Relaxed point defects in K7CsSi8 (Pa-3)

Each is one defect in a periodic cell, named by the atoms that it adds and removes. Nearby atoms may have rearranged, and its site needn't be the most stable one. Unless it was free, the lattice is the bulk crystal's, which may come from another functional.

One Si vacancy (Cs4K28Si31, charge +2), relaxed in r2SCAN+rVV10:
63
Lattice="12.8848 0 0 0 12.8848 0 0 0 12.8848" pbc="T T T"
Cs 6.407 12.789 0.002
K 0.348 0.314 0.344
K 9.684 2.32 0.34
K 9.486 8.834 0.436
Si 3.633 7.434 0.901
Si 5.36 9.167 1.207
Si 3.223 1.66 1.544
Si 1.523 3.223 1.627
K 5.934 3.659 2.264
K 0.339 9.666 2.316
Si 3.501 9.016 2.697
Si 5.187 7.297 2.763
K 8.762 5.952 2.856
K 10.157 12.182 2.853
Si 1.645 1.563 3.229
Si 9.006 2.698 3.496
Si 7.429 0.9 3.638
K 2.269 5.921 3.651
Si 10.085 9.018 3.712
K 4.176 12.079 3.673
Si 11.686 7.23 3.803
K 6.889 9.762 4.134
K 12.061 3.677 4.178
Si 7.293 2.764 5.189
Si 11.881 9.155 5.291
Si 9.171 1.216 5.359
Si 10.058 7.527 5.582
K 3.662 2.261 5.933
K 2.858 8.759 5.948
Cs 12.786 0.001 6.408
Cs 6.373 6.371 6.367
K 6.642 12.853 6.541
K 12.858 6.533 6.631
K 9.758 4.137 6.896
K 9.342 10.415 7.023
Si 3.807 11.684 7.228
Si 2.763 5.182 7.291
Si 0.898 3.63 7.433
Si 5.583 10.052 7.53
K 5.954 2.858 8.762
K 0.431 9.49 8.832
Si 2.699 3.494 9.008
Si 3.707 10.082 9.012
Si 1.214 5.357 9.167
Si 5.292 11.873 9.158
K 10.417 7.021 9.344
K 8.839 0.433 9.498
K 2.322 0.336 9.675
K 4.14 6.89 9.747
Si 9.023 3.709 10.089
Si 7.529 5.576 10.057
K 12.19 2.849 10.169
K 7.023 9.339 10.421
Si 10.378 10.377 10.38
Si 11.939 12.209 10.375
Si 7.233 3.798 11.687
Si 9.154 5.291 11.882
Si 12.214 10.363 11.934
K 3.669 4.179 12.064
K 2.855 10.153 12.175
Si 10.376 11.931 12.217
Cs 12.881 6.411 12.778
K 6.53 6.626 12.855

One Si vacancy (Cs4K28Si31, charge -2), relaxed in r2SCAN+rVV10:
63
Lattice="12.8848 0 0 0 12.8848 0 0 0 12.8848" pbc="T T T"
Cs 6.16 0.02 0.143
K 6.465 6.257 0.088
Cs 12.849 6.39 0.139
K 0.547 0.104 0.218
K 10.249 2.474 0.512
K 9.472 8.89 0.624
Si 3.717 7.418 0.904
Si 5.525 9.064 1.104
Si 0.872 3.069 1.384
Si 2.971 1.799 1.576
K 5.947 3.387 2.188
K 0.391 10.054 2.447
Si 3.616 9.124 2.56
Si 5.225 7.344 2.805
K 10.424 12.482 2.982
Si 1.171 1.37 3.118
K 8.599 6.019 3.09
K 2.647 5.181 3.291
Si 8.953 2.706 3.625
Si 11.468 7.552 3.65
K 3.781 12.266 3.586
Si 7.396 0.905 3.838
Si 9.841 9.277 3.977
K 12.045 3.705 4.085
K 6.69 10.156 4.052
Si 7.22 2.861 5.273
Si 11.814 9.286 5.328
Si 9.077 1.281 5.552
K 3.415 2.331 5.582
Si 10.103 7.582 5.666
K 3.111 8.62 5.818
K 0.236 6.542 6.086
Cs 12.781 0.131 6.341
Cs 6.474 6.488 6.456
K 6.391 0.193 6.713
K 9.931 4.149 6.902
K 9.266 10.543 7.093
Si 2.836 5.223 7.197
Si 3.733 11.551 7.344
Si 0.895 3.747 7.385
Si 5.661 10.079 7.532
K 5.95 3.079 8.724
K 0.484 9.505 8.696
Si 2.669 3.64 8.981
Si 1.199 5.553 8.985
Si 3.809 9.849 9.029
Si 5.246 11.747 9.262
K 10.672 6.99 9.386
K 8.867 0.518 9.741
K 2.398 0.414 9.822
K 4.119 6.733 9.941
Si 9.313 3.81 10.084
Si 7.658 5.55 10.112
Si 11.927 12.079 10.327
K 12.496 2.918 10.433
Si 10.305 10.293 10.368
K 7.037 9.226 10.517
Si 7.503 3.632 11.637
Si 12.201 10.187 11.841
Si 9.239 5.316 11.942
K 3.274 4.053 12.212
K 2.904 10.189 12.188
Si 10.457 11.824 12.235

One Si vacancy (Cs4K28Si31, charge +1, atomic moments summing to 0.3 μB), relaxed in r2SCAN+rVV10:
63
Lattice="12.8848 0 0 0 12.8848 0 0 0 12.8848" pbc="T T T"
Cs 6.386 12.799 0.005
K 0.303 0.27 0.319
K 9.726 2.329 0.379
K 9.492 8.832 0.477
Si 3.667 7.437 0.89
Si 5.404 9.138 1.212
Si 3.121 1.479 1.253
Si 1.591 3.138 1.694
K 5.791 3.541 2.262
K 0.373 9.814 2.395
Si 3.539 8.998 2.703
Si 5.2 7.262 2.766
K 8.718 5.977 2.908
K 10.288 12.287 2.907
Si 1.504 1.322 3.112
Si 8.987 2.735 3.539
Si 7.448 0.901 3.645
K 2.24 5.909 3.588
K 4.118 12.107 3.607
Si 10.069 9.097 3.744
Si 11.66 7.296 3.784
K 12.123 3.599 4.128
K 6.87 9.82 4.109
Si 7.243 2.773 5.189
Si 11.868 9.186 5.318
Si 9.132 1.237 5.399
Si 10.044 7.568 5.584
K 3.52 2.296 5.795
K 2.918 8.728 5.969
Cs 12.838 0.022 6.395
Cs 6.381 6.392 6.38
K 6.536 12.877 6.499
K 12.839 6.543 6.6
K 9.79 4.141 6.86
K 9.322 10.471 7.025
Si 2.749 5.228 7.259
Si 3.769 11.662 7.304
Si 0.886 3.682 7.429
Si 5.587 10.056 7.55
K 5.978 2.905 8.696
K 0.475 9.539 8.818
Si 2.722 3.528 8.957
Si 3.759 10.066 9.097
Si 1.222 5.384 9.164
Si 5.328 11.874 9.171
K 10.471 7.024 9.356
K 8.821 0.452 9.524
K 2.417 0.384 9.848
K 4.129 6.867 9.806
Si 9.098 3.733 10.069
Si 7.568 5.574 10.053
K 12.26 2.829 10.192
Si 10.347 10.353 10.353
Si 11.918 12.177 10.36
K 7.02 9.328 10.47
Si 7.287 3.759 11.646
Si 9.176 5.29 11.887
Si 12.184 10.32 11.908
K 3.628 4.094 12.074
Si 10.353 11.893 12.203
K 2.882 10.258 12.277
Cs 0.045 6.425 12.818
K 6.518 6.537 12.871

One Si vacancy (Cs4K28Si31, charge -1, atomic moments summing to 0.3 μB), loosely relaxed in r2SCAN+rVV10:
63
Lattice="12.8848 0 0 0 12.8848 0 0 0 12.8848" pbc="T T T"
Cs 6.207 0.013 0.129
K 6.465 6.279 0.098
Cs 12.849 6.419 0.097
K 0.616 0.106 0.211
K 10.218 2.474 0.501
K 9.464 8.896 0.603
Si 3.697 7.421 0.905
Si 5.497 9.071 1.116
Si 0.852 3.064 1.407
Si 3.011 1.838 1.633
K 5.984 3.397 2.192
K 0.367 9.977 2.409
Si 3.589 9.123 2.569
Si 5.203 7.346 2.812
K 10.397 12.454 2.972
Si 1.174 1.433 3.099
K 8.605 6.014 3.075
K 2.636 5.214 3.307
Si 8.953 2.688 3.614
K 3.842 12.267 3.584
Si 11.488 7.512 3.66
Si 7.401 0.883 3.84
Si 9.852 9.24 3.947
K 11.994 3.765 4.084
K 6.694 10.129 4.061
Si 7.233 2.841 5.275
Si 11.819 9.284 5.311
Si 9.098 1.269 5.542
K 3.44 2.305 5.607
Si 10.118 7.577 5.667
K 3.115 8.613 5.828
K 0.258 6.563 6.121
Cs 12.744 0.124 6.394
Cs 6.491 6.481 6.446
K 6.446 0.17 6.735
K 9.923 4.148 6.905
K 9.262 10.519 7.09
Si 2.842 5.188 7.219
Si 3.753 11.564 7.311
Si 0.883 3.735 7.387
Si 5.654 10.066 7.544
K 5.939 3.086 8.72
K 0.458 9.479 8.718
Si 2.643 3.61 9.003
Si 1.194 5.536 8.991
Si 3.771 9.876 9.011
Si 5.237 11.749 9.258
K 10.622 7.007 9.368
K 8.872 0.525 9.722
K 2.386 0.382 9.769
K 4.121 6.752 9.912
Si 9.28 3.816 10.079
Si 7.638 5.562 10.12
Si 11.942 12.107 10.336
K 12.457 2.931 10.43
Si 10.314 10.327 10.385
K 7.029 9.239 10.519
Si 7.481 3.646 11.645
Si 12.217 10.216 11.85
Si 9.233 5.32 11.942
K 3.339 4.054 12.212
K 2.91 10.173 12.171
Si 10.476 11.861 12.25

One interstitial Cs atom (Cs5K28Si32, charge +1), loosely relaxed in r2SCAN+rVV10:
65
Lattice="12.8848 0 0 0 12.8848 0 0 0 12.8848" pbc="T T T"
K 6.707 6.264 0.19
K 10.13 2.421 0.366
K 9.463 8.839 0.507
Si 3.86 7.485 0.747
Si 2.799 1.242 1.002
Si 5.626 9.095 1.11
Si 0.945 2.811 1.222
Cs 6.013 3.272 1.773
K 0.454 10.132 2.333
Si 3.648 9.144 2.474
Si 1.122 0.92 2.759
Si 5.216 7.356 2.773
K 10.488 12.375 2.828
Si 2.684 2.729 2.871
K 1.912 6.076 2.852
K 8.812 5.916 3.111
K 4.068 12.323 3.444
Si 9.221 2.574 3.55
Si 11.722 7.46 3.606
Si 7.577 0.844 3.711
Si 10.079 9.19 3.8
K 6.893 10.074 4.003
K 12.356 3.49 4.067
K 4.7 4.689 4.739
Si 7.444 2.83 5.119
Si 12.014 9.278 5.218
Si 9.177 1.165 5.501
Si 10.312 7.598 5.583
K 3.162 8.796 5.777
K 2.963 1.86 6.081
K 0.406 6.627 6.238
Cs 12.667 12.833 6.434
K 6.323 0.296 6.543
K 10.13 4.1 6.671
Cs 6.865 6.808 6.716
K 9.349 10.583 6.93
Si 2.866 5.075 7.406
Si 3.697 11.637 7.37
Si 0.805 3.77 7.461
Si 5.676 10.225 7.497
K 5.831 3.129 8.68
K 0.564 9.443 8.727
Si 2.49 3.474 9.138
Si 1.184 5.496 9.112
Si 3.876 9.957 9.059
K 10.588 6.957 9.165
Si 5.293 11.9 9.203
K 8.752 0.554 9.411
Si 9.145 3.886 9.735
K 2.398 0.307 10.024
K 4.107 6.8 9.986
Si 7.575 5.642 10.113
Si 11.729 12.011 10.07
Si 10.205 10.16 10.172
K 12.225 2.867 10.27
K 6.978 9.261 10.499
Si 7.517 3.605 11.449
Si 9.318 5.215 11.741
Si 12.071 10.209 11.684
Si 10.216 11.766 11.964
K 3.352 4.084 12.251
K 2.955 10.343 12.251
Cs 12.774 6.53 12.588
K 0.119 0.115 12.769
Cs 6.526 12.691 12.796

One interstitial Cs atom (Cs5K28Si32, charge +2, atomic moments summing to 0.3 μB), loosely relaxed in r2SCAN+rVV10:
65
Lattice="12.8848 0 0 0 12.8848 0 0 0 12.8848" pbc="T T T"
K 6.728 6.261 0.206
K 10.131 2.409 0.367
K 9.469 8.85 0.514
Si 3.862 7.469 0.731
Si 2.789 1.24 1.036
Si 5.619 9.088 1.099
Si 0.963 2.843 1.228
Cs 5.995 3.254 1.754
K 0.442 10.108 2.328
Si 3.636 9.129 2.455
Si 1.145 0.921 2.78
K 1.901 6.106 2.845
Si 5.213 7.351 2.763
K 10.473 12.34 2.834
Si 2.647 2.774 2.902
K 8.797 5.924 3.134
Si 9.211 2.577 3.528
K 4.086 12.282 3.453
Si 11.718 7.449 3.61
Si 7.576 0.843 3.708
Si 10.066 9.167 3.813
K 6.891 10.062 3.993
K 12.327 3.518 4.068
K 4.703 4.711 4.75
Si 7.451 2.845 5.113
Si 12.01 9.277 5.216
Si 9.176 1.171 5.49
Si 10.327 7.585 5.601
K 3.171 8.794 5.767
K 2.966 1.845 6.08
K 0.43 6.632 6.232
Cs 12.653 12.827 6.445
K 6.33 0.299 6.545
K 10.139 4.116 6.664
Cs 6.876 6.821 6.711
K 9.343 10.578 6.924
Si 2.885 5.081 7.449
Si 3.693 11.637 7.357
Si 0.803 3.76 7.474
Si 5.677 10.23 7.498
K 5.822 3.124 8.666
K 0.549 9.468 8.707
Si 3.857 9.972 9.049
Si 2.479 3.435 9.132
Si 1.189 5.49 9.117
K 10.607 6.993 9.15
Si 5.296 11.898 9.2
K 8.75 0.527 9.401
Si 9.133 3.861 9.715
K 2.386 0.273 10.022
K 4.115 6.849 10.007
Si 7.597 5.654 10.119
Si 11.734 12.031 10.084
Si 10.205 10.182 10.17
K 12.214 2.845 10.281
K 6.985 9.273 10.499
Si 7.543 3.58 11.435
Si 9.33 5.229 11.714
Si 12.072 10.215 11.681
Si 10.218 11.774 11.974
K 3.356 4.099 12.224
K 2.94 10.328 12.242
Cs 12.787 6.566 12.592
K 0.115 0.109 12.794
Cs 6.545 12.655 12.8

One interstitial K atom (Cs4K29Si32, charge +1), relaxed in r2SCAN+rVV10:
65
Lattice="12.8848 0 0 0 12.8848 0 0 0 12.8848" pbc="T T T"
K 6.787 6.611 0.14
K 9.408 1.891 0.359
K 9.567 8.81 0.591
Si 3.809 7.551 0.79
Si 2.709 1.18 0.9
Si 5.486 9.26 1.148
Si 0.988 2.853 1.316
K 11.17 4.726 1.713
K 5.913 3.461 2.317
K 0.4 10.068 2.369
Si 3.553 9.133 2.575
Si 1.107 0.823 2.675
Si 5.231 7.441 2.762
Si 2.769 2.543 2.879
K 10.565 12.354 2.984
K 2.367 5.853 3.309
K 8.339 6.083 3.474
K 3.973 12.307 3.533
Si 7.688 0.986 3.609
Si 9.248 2.808 3.635
Si 11.564 7.426 3.587
Si 10.002 9.209 3.901
K 6.836 10.108 4.022
K 12.525 2.966 4.542
Si 7.426 2.826 5.195
Si 11.983 9.148 5.26
Si 9.271 1.245 5.453
Si 10.209 7.546 5.62
K 3.011 8.797 5.886
K 3.674 2.414 6.046
K 0.17 6.292 6.097
K 6.515 0.066 6.364
Cs 0.086 12.661 6.506
Cs 6.377 6.52 6.661
K 9.9 4.116 6.97
K 9.349 10.412 7.017
Si 3.752 11.749 7.28
Si 2.822 5.288 7.396
Si 5.602 10.187 7.569
Si 1.004 3.672 7.652
K 0.524 9.269 8.763
K 5.869 2.899 8.907
Si 1.115 5.645 9.074
Si 3.763 10.201 9.119
Si 5.314 12.038 9.129
K 8.858 0.386 9.211
Si 2.697 3.859 9.327
K 10.513 6.838 9.255
K 2.362 0.549 9.872
Si 8.984 3.55 10.114
K 4.121 6.963 10.052
Si 11.732 11.923 10.061
Si 7.625 5.531 10.172
Si 10.306 9.99 10.191
K 12.296 3.124 10.515
K 6.994 9.451 10.524
Si 7.264 3.76 11.776
Si 12.092 10.248 11.771
Si 9.297 5.113 11.895
Si 10.119 11.67 11.881
K 2.829 10.555 12.357
K 3.629 4.069 12.479
Cs 0.359 6.803 12.517
K 12.739 0.34 12.713
Cs 6.219 12.817 12.796

One interstitial Si atom (Cs4K28Si33, charge -2), loosely relaxed in r2SCAN+rVV10:
65
Lattice="12.8848 0 0 0 12.8848 0 0 0 12.8848" pbc="T T T"
K 0.093 12.725 0.004
Cs 6.562 0.294 0.145
K 10.274 2.356 0.425
K 9.285 8.82 0.493
Si 7.54 3.784 0.578
Si 3.602 7.823 0.986
Si 2.74 1.025 1.059
Si 0.954 2.68 1.148
Si 5.61 9.205 1.141
K 0.594 9.99 2.32
K 8.895 5.845 2.737
Si 3.837 9.44 2.73
Si 1.064 0.852 2.791
Si 2.661 2.646 2.812
Si 5.218 7.46 2.772
K 10.461 12.437 2.945
K 5.7 3.836 3.188
K 2.313 5.936 3.352
Si 11.771 7.41 3.578
Si 9.147 2.567 3.719
Si 10.198 9.209 3.673
K 4.162 12.523 3.694
Si 7.578 0.829 4.032
K 12.298 3.398 4.084
K 6.952 10.103 4.056
Si 12.025 9.195 5.227
Si 10.206 7.587 5.437
Si 7.563 2.754 5.508
Si 9.337 1.132 5.733
K 2.954 8.799 5.825
K 3.342 2.185 6.028
K 0.079 6.386 6.265
Cs 6.631 6.659 6.418
Cs 12.826 12.802 6.457
K 9.371 10.526 6.862
K 6.583 0.161 6.977
K 10.072 4.161 7.04
Si 3.689 11.747 7.328
Si 2.777 5.209 7.352
Si 0.902 3.654 7.576
Si 5.484 10.133 7.572
K 5.839 3.427 8.408
K 0.334 9.298 8.688
Si 3.518 9.985 8.942
Si 1.066 5.537 9.073
Si 2.636 3.744 9.248
Si 5.076 11.749 9.345
K 8.907 0.75 9.484
K 10.591 6.991 9.699
K 2.314 0.474 9.877
K 3.899 6.928 9.983
Si 7.706 5.547 10.079
Si 10.102 10.257 10.078
Si 11.767 11.974 10.119
Si 9.47 3.943 10.248
K 12.508 2.847 10.512
K 6.955 9.307 10.486
Si 7.312 3.338 11.146
Si 11.925 10.064 11.637
Si 10.176 11.731 11.954
Si 9.017 5.333 12.182
K 3.216 10.66 12.279
K 4.044 3.518 12.379
K 6.073 6.366 12.652
Cs 0.073 6.384 12.826

One interstitial Si atom (Cs4K28Si33, charge -1, atomic moments summing to 0.4 μB), loosely relaxed in r2SCAN+rVV10:
65
Lattice="12.8848 0 0 0 12.8848 0 0 0 12.8848" pbc="T T T"
K 0.122 12.663 0.033
Cs 6.584 0.233 0.171
Si 7.587 3.862 0.447
K 10.319 2.33 0.501
K 9.325 8.832 0.51
Si 3.605 7.815 0.961
Si 2.756 1.018 1.055
Si 0.952 2.657 1.123
Si 5.608 9.211 1.124
K 0.582 9.957 2.32
Si 5.235 7.446 2.741
Si 3.836 9.411 2.719
Si 1.09 0.866 2.8
Si 2.667 2.675 2.778
K 8.848 5.878 2.796
K 10.471 12.408 2.972
K 5.721 3.797 3.124
K 2.315 5.953 3.36
Si 11.744 7.396 3.599
Si 9.157 2.596 3.732
Si 10.171 9.195 3.694
K 4.151 12.505 3.703
Si 7.566 0.856 4.012
K 12.329 3.428 4.084
K 6.94 10.108 4.057
Si 12.013 9.199 5.23
Si 7.55 2.78 5.494
Si 10.199 7.59 5.476
Si 9.33 1.158 5.698
K 2.947 8.814 5.833
K 3.32 2.199 6.001
K 0.088 6.398 6.276
Cs 6.604 6.669 6.424
Cs 12.836 12.798 6.448
K 9.361 10.529 6.859
K 6.601 0.171 6.968
K 10.079 4.158 7.056
Si 3.715 11.754 7.312
Si 2.756 5.209 7.379
Si 0.89 3.643 7.594
Si 5.505 10.139 7.581
K 5.776 3.424 8.369
K 0.335 9.326 8.674
Si 3.529 10.009 8.942
Si 1.033 5.528 9.094
Si 2.617 3.746 9.274
Si 5.087 11.775 9.336
K 8.922 0.71 9.454
K 10.589 7.002 9.651
K 2.292 0.46 9.843
K 3.828 6.963 10.004
Si 7.73 5.462 10.126
Si 10.086 10.279 10.082
Si 11.769 11.98 10.133
Si 9.48 3.909 10.319
K 12.529 2.812 10.543
K 6.944 9.355 10.51
Si 7.287 3.212 11.083
Si 11.911 10.054 11.627
Si 10.18 11.74 11.972
Si 9.116 5.417 12.204
K 3.205 10.672 12.266
K 4.006 3.523 12.362
K 6.077 6.394 12.641
Cs 0.077 6.38 12.84

Cs in place of one Si atom (Cs5K28Si31, charge +1), relaxed in r2SCAN+rVV10:
64
Lattice="12.8848 0 0 0 12.8848 0 0 0 12.8848" pbc="T T T"
K 0.672 0.08 0.111
K 6.249 6.177 0.137
Cs 12.553 6.524 0.175
K 10.222 2.508 0.531
Cs 7.096 12.402 0.496
K 9.365 8.818 0.628
Si 3.613 7.585 1.014
Si 5.532 9.094 1.124
Si 0.733 3.064 1.263
Si 2.779 2.345 2.043
K 6.03 3.424 2.323
K 0.428 9.93 2.447
Si 3.697 9.307 2.649
Si 5.182 7.409 2.853
K 10.576 12.449 3.015
Si 1.135 1.131 3.052
K 8.735 5.946 3.054
K 2.339 5.63 3.404
K 3.986 12.406 3.625
Si 9.023 2.61 3.65
Si 11.637 7.378 3.798
Si 7.46 0.802 3.93
Si 10.035 9.176 3.911
K 12.167 3.597 4.151
K 6.791 10.046 4.218
Si 7.31 2.786 5.318
Si 11.915 9.193 5.398
Si 9.168 1.22 5.598
K 3.44 2.272 5.694
Si 10.126 7.563 5.698
K 2.885 8.733 5.797
Cs 12.683 12.817 6.296
K 0.126 6.427 6.438
Cs 6.461 6.522 6.352
K 6.597 0.14 6.945
K 9.968 4.109 6.94
K 9.307 10.482 7.127
Si 3.819 11.631 7.177
Si 2.826 5.095 7.317
Si 0.935 3.576 7.582
Si 5.57 10.039 7.647
K 6.024 3.304 8.498
K 0.276 9.301 8.818
Si 3.501 9.965 8.861
K 1.942 0.31 9.167
Si 2.746 3.549 9.155
Si 1.247 5.418 9.158
Si 5.027 11.748 9.316
K 10.446 7.019 9.436
K 8.939 0.595 9.725
K 4.2 6.874 9.702
Si 9.258 3.885 10.14
Si 7.552 5.565 10.215
Si 11.872 12.027 10.348
K 12.39 2.914 10.52
Si 10.196 10.311 10.513
K 6.935 9.242 10.566
Cs 4.411 1.54 11.714
Si 7.438 3.589 11.666
Si 12.163 10.179 11.906
Si 9.108 5.321 12.054
K 2.852 10.084 12.068
K 2.78 4.712 12.332
Si 10.503 11.873 12.331

Cs in place of one Si atom (Cs5K28Si31, charge -1), relaxed in r2SCAN+rVV10:
64
Lattice="12.8848 0 0 0 12.8848 0 0 0 12.8848" pbc="T T T"
K 0.243 0.24 0.261
K 10.252 2.593 0.41
K 9.543 8.834 0.6
Si 3.69 7.451 0.829
Si 3.051 1.48 1.159
Si 5.498 9.032 1.175
Si 1.162 3.054 1.474
K 6.267 3.021 1.639
K 0.409 10.232 2.57
Si 5.163 7.171 2.737
Si 3.607 9.005 2.651
K 10.295 12.466 2.753
Si 1.518 1.178 3.037
K 8.632 5.942 2.952
K 1.633 6.288 3.014
K 4.138 12.209 3.308
Si 8.985 2.653 3.589
Si 11.458 7.55 3.637
Si 7.431 0.832 3.701
Cs 3.866 3.898 3.879
Si 9.964 9.385 3.912
K 12.2 3.29 4.116
K 6.746 9.814 4.14
Si 7.173 2.744 5.17
Si 11.817 9.191 5.405
Si 9.044 1.182 5.48
Si 9.954 7.624 5.552
K 2.944 8.66 5.942
K 3.054 1.653 6.268
K 12.823 6.391 6.253
Cs 12.629 12.829 6.301
Cs 6.38 6.39 6.396
K 6.312 12.834 6.44
K 9.81 4.126 6.757
K 9.201 10.526 7.093
Si 2.737 5.176 7.164
Si 0.837 3.684 7.428
Si 3.653 11.484 7.543
Si 5.556 9.971 7.628
K 5.943 2.949 8.661
K 0.587 9.536 8.847
Si 2.655 3.612 8.99
Si 1.163 5.489 9.017
K 10.539 7.079 9.19
Si 5.395 11.814 9.216
Si 3.892 9.963 9.363
K 8.868 0.599 9.56
K 4.118 6.753 9.812
Si 9.404 3.91 9.985
Si 7.638 5.547 9.96
K 2.578 0.417 10.246
K 12.482 2.744 10.305
Si 10.3 10.283 10.307
Si 11.872 12.111 10.301
K 7.085 9.182 10.524
Si 7.561 3.644 11.474
Si 9.196 5.417 11.825
Si 12.128 10.278 11.877
Si 10.295 11.851 12.134
K 3.307 4.138 12.21
K 2.779 10.327 12.457
Cs 12.835 6.294 12.601
K 6.392 6.274 12.813
Cs 6.346 12.603 12.845

K in place of one Si atom (Cs4K29Si31, charge +1), relaxed in r2SCAN+rVV10:
64
Lattice="12.8848 0 0 0 12.8848 0 0 0 12.8848" pbc="T T T"
K 6.192 6.159 0.143
K 0.577 0.082 0.166
Cs 12.53 6.519 0.186
Cs 6.924 12.495 0.448
K 10.218 2.488 0.493
K 9.3 8.816 0.671
Si 3.583 7.609 1.054
Si 5.529 9.092 1.15
Si 0.799 3.091 1.238
Si 2.862 2.185 1.729
K 6.045 3.35 2.237
K 0.435 9.865 2.463
Si 3.714 9.318 2.695
Si 5.181 7.404 2.871
Si 1.26 1.216 3.048
K 10.507 12.379 3.006
K 8.689 5.931 3.093
K 2.396 5.531 3.423
Si 9.028 2.569 3.599
K 4.016 12.423 3.613
Si 11.603 7.355 3.825
Si 7.447 0.79 3.935
Si 9.996 9.143 3.951
K 12.137 3.611 4.127
K 6.78 10.069 4.234
Si 7.331 2.812 5.274
Si 11.9 9.185 5.407
Si 9.173 1.224 5.578
K 3.446 2.246 5.743
Si 10.126 7.545 5.748
K 2.898 8.789 5.845
Cs 12.734 12.833 6.225
K 0.165 6.445 6.438
Cs 6.472 6.585 6.373
K 9.996 4.088 6.947
K 6.598 0.197 6.973
K 9.321 10.503 7.144
Si 3.801 11.708 7.226
Si 2.855 5.095 7.33
Si 0.95 3.589 7.583
Si 5.559 10.13 7.727
K 6.031 3.376 8.427
K 0.252 9.322 8.859
Si 3.479 10.052 8.921
K 1.872 0.33 9.243
Si 2.756 3.544 9.161
Si 1.267 5.424 9.163
K 10.402 7.027 9.439
Si 4.986 11.856 9.375
K 4.179 6.94 9.705
K 8.886 0.593 9.762
Si 9.218 3.891 10.132
Si 7.515 5.577 10.227
Si 11.805 12.029 10.387
K 12.382 2.938 10.514
Si 10.148 10.294 10.535
K 6.886 9.279 10.614
K 4.528 1.716 11.448
Si 7.384 3.572 11.634
Si 12.105 10.181 11.943
Si 9.055 5.296 12.07
K 2.852 10.174 12.147
K 2.808 4.741 12.295
Si 10.416 11.854 12.357

K in place of one Si atom (Cs4K29Si31, charge -3), relaxed in r2SCAN+rVV10:
64
Lattice="12.8848 0 0 0 12.8848 0 0 0 12.8848" pbc="T T T"
K 0.766 0.093 0.04
K 6.02 5.813 0.014
Cs 12.427 6.45 0.167
Cs 7.093 12.355 0.373
K 9.335 8.907 0.548
K 10.12 2.551 0.685
Si 3.668 7.565 0.988
Si 5.724 8.851 1.088
Si 0.433 3.026 1.431
Si 2.607 2.706 2.335
K 0.552 9.947 2.349
Si 3.938 9.244 2.632
K 5.742 3.556 2.65
Si 5.224 7.197 2.814
K 8.745 6.073 2.922
K 10.717 12.616 2.962
Si 0.86 1.225 3.067
K 3.82 12.534 3.118
K 2.186 5.817 3.394
Si 7.657 1.032 3.738
Si 11.702 7.437 3.792
Si 10.152 9.285 3.825
Si 9.141 2.899 3.878
K 6.875 9.916 4.114
K 12.264 3.74 4.387
Si 7.307 2.787 5.403
Si 11.958 9.248 5.389
Si 9.176 1.245 5.629
K 3.166 2.352 5.626
Si 10.108 7.654 5.605
K 3.001 8.674 5.757
Cs 12.771 12.826 6.311
K 6.345 12.883 6.34
Cs 6.394 6.383 6.416
K 0.036 6.453 6.542
K 9.908 4.185 7.008
K 9.33 10.563 7.107
Si 3.776 11.483 7.183
Si 5.679 10.01 7.425
Si 2.753 5.145 7.456
Si 0.889 3.608 7.73
K 5.858 2.967 8.598
K 0.566 9.333 8.831
Si 3.846 9.884 8.959
Si 5.278 11.785 9.098
K 2.138 0.253 9.326
Si 2.677 3.591 9.325
Si 1.146 5.433 9.304
K 10.486 7.099 9.507
K 8.86 0.625 9.578
K 4.135 6.761 9.911
Si 7.573 5.419 10.087
Si 9.47 3.933 10.206
Si 11.856 11.949 10.167
K 6.912 9.091 10.438
Si 10.063 10.356 10.452
K 12.436 2.674 10.622
Si 7.538 3.455 11.534
Si 12.086 10.148 11.775
K 4.337 1.754 12
Si 8.991 5.359 12.049
K 3.203 10.273 12.143
Si 10.548 11.957 12.189
K 2.506 4.674 12.516

Si in place of one Cs atom (Cs3K28Si33, charge -3, atomic moments summing to 0.7 μB), relaxed in r2SCAN+rVV10:
64
Lattice="12.8848 0 0 0 12.8848 0 0 0 12.8848" pbc="T T T"
K 12.862 0.002 0.007
Cs 12.882 6.439 0
K 9.933 2.388 0.54
K 9.384 8.73 0.582
Si 3.632 7.646 0.819
Si 2.744 1.179 0.918
Si 0.903 2.76 1.181
Si 5.502 9.194 1.171
K 5.933 3.55 2.371
K 0.537 9.952 2.386
Si 2.724 2.739 2.736
Si 5.186 7.28 2.652
Si 3.681 9.115 2.733
Si 1.167 0.918 2.767
K 10.499 12.343 2.936
K 4.156 12.308 3.473
Si 7.635 0.809 3.611
K 2.382 5.95 3.556
K 8.368 6.029 3.571
Si 9.081 2.741 3.675
Si 11.706 7.378 3.693
Si 10.145 9.199 3.762
K 12.28 3.491 4.159
K 6.838 9.321 4.512
Si 7.246 2.653 5.177
Si 12.05 9.263 5.233
Si 9.174 1.178 5.488
Si 10.226 7.7 5.608
K 3.54 2.36 5.95
K 3.569 8.391 6.034
Cs 0.002 0.003 6.442
Si 6.41 6.392 6.404
K 0.01 6.456 6.442
K 6.439 12.875 6.418
K 9.313 4.496 6.849
K 9.351 10.53 6.922
Si 2.663 5.181 7.273
Si 3.709 11.704 7.391
Si 0.823 3.632 7.638
Si 5.639 10.235 7.708
K 6.042 3.51 8.381
K 0.615 9.402 8.729
Si 2.728 3.672 9.112
Si 1.182 5.505 9.19
Si 3.814 10.16 9.222
K 4.541 6.859 9.283
K 10.526 6.916 9.334
Si 5.261 12.093 9.252
K 8.733 0.578 9.382
K 2.389 0.529 9.96
Si 10.179 10.13 10.122
Si 11.719 11.964 10.114
Si 9.214 3.765 10.167
Si 7.704 5.598 10.213
K 12.358 2.921 10.493
K 6.963 9.362 10.52
Si 7.372 3.696 11.705
Si 11.978 10.123 11.702
Si 10.12 11.689 11.941
Si 9.234 5.25 12.07
K 3.487 4.149 12.294
K 2.935 10.504 12.351
Cs 6.442 0.003 12.882
K 6.423 6.448 12.863
